Relaxed surfaces of Cu2CdGeS4 (Pmn21)

Miller indices refer to the conventional cell with roughly a = 7.7 Å, b = 6.6 Å, c = 6.3 Å. A slab's termination, or an adsorbate's site, needn't be the most stable one. Unless it was free, the lattice is the bulk crystal's, which may come from another functional.

A (010) slab (4 Cd, 8 Cu, 4 Ge and 16 S atoms), relaxed in r2SCAN:
32
Lattice="6.2921 0 0 0 7.698 0 0 0 25.4276" pbc="T T F"
S 4.008 1.776 7.15
S 4.008 5.922 7.15
Cu 6.102 1.886 7.855
Cu 6.102 5.812 7.855
S 0.961 0 7.98
Ge 3.225 0 8.235
Cd 3.257 3.849 8.393
S 0.683 3.849 8.486
Cd 0.025 0 10.403
S 3.764 0 10.439
Ge 0.049 3.849 10.656
S 4.102 3.849 10.8
Cu 3.173 1.911 11.581
Cu 3.173 5.787 11.581
S 0.884 2.054 11.7
S 0.884 5.644 11.7
S 4.03 1.795 13.728
S 4.03 5.902 13.728
Cu 0.027 1.938 13.847
Cu 0.027 5.76 13.847
S 0.956 0 14.628
Ge 3.195 0 14.771
S 0.618 3.849 14.988
Cd 3.171 3.849 15.025
S 3.829 0 16.941
Cd 0.111 0 17.035
Ge 0.079 3.849 17.192
S 4.107 3.849 17.447
Cu 2.956 1.963 17.573
Cu 2.956 5.735 17.573
S 0.862 2.073 18.278
S 0.862 5.625 18.278

A (110) slab (6 Cd, 12 Cu, 6 Ge and 24 S atoms), relaxed in r2SCAN:
48
Lattice="6.2921 0 0 0 10.0992 0 0 0 28.4104" pbc="T T F"
S 0.566 2.365 7.143
S 4.07 9.933 7.642
Cd 2.926 2.014 7.76
Cu 6.179 0.451 8.09
S 0.803 5.8 8.37
Ge 0.069 3.785 8.818
S 4.093 3.868 8.927
Cu 2.895 5.742 9.004
S 0.979 9.183 9.445
Ge 3.228 9.317 9.616
S 4.102 7.3 10.001
Cu 0.118 7.137 10.073
Cu 3.158 2.885 10.782
S 0.873 3.052 10.805
Cd 0.039 0.669 11.23
S 3.778 0.685 11.242
S 0.649 6.498 12.214
Cd 3.189 6.485 12.252
Cu 0.025 4.302 12.546
S 4.037 4.1 12.569
Cu 3.18 10.043 13.34
S 0.892 9.983 13.507
Ge 0.058 7.929 13.851
S 4.109 8.059 14.006
S 0.963 3.338 14.404
Ge 3.204 3.468 14.559
S 4.038 1.414 14.904
Cu 0.034 1.354 15.071
S 0.891 7.297 15.842
Cu 3.172 7.095 15.864
Cd 0.043 4.912 16.158
S 3.795 4.899 16.196
S 0.632 0.612 17.168
Cd 3.185 0.629 17.18
S 4.019 8.345 17.605
Cu 0.011 8.512 17.629
Cu 3.264 4.26 18.337
S 0.956 4.097 18.409
Ge 0.082 2.08 18.794
S 4.125 2.214 18.966
Cu 6.041 5.655 19.406
S 0.947 7.529 19.484
Ge 3.215 7.612 19.592
S 3.949 5.597 20.04
Cu 3.033 0.847 20.32
Cd 6.072 9.383 20.65
S 0.924 1.464 20.768
S 3.712 9.032 21.267
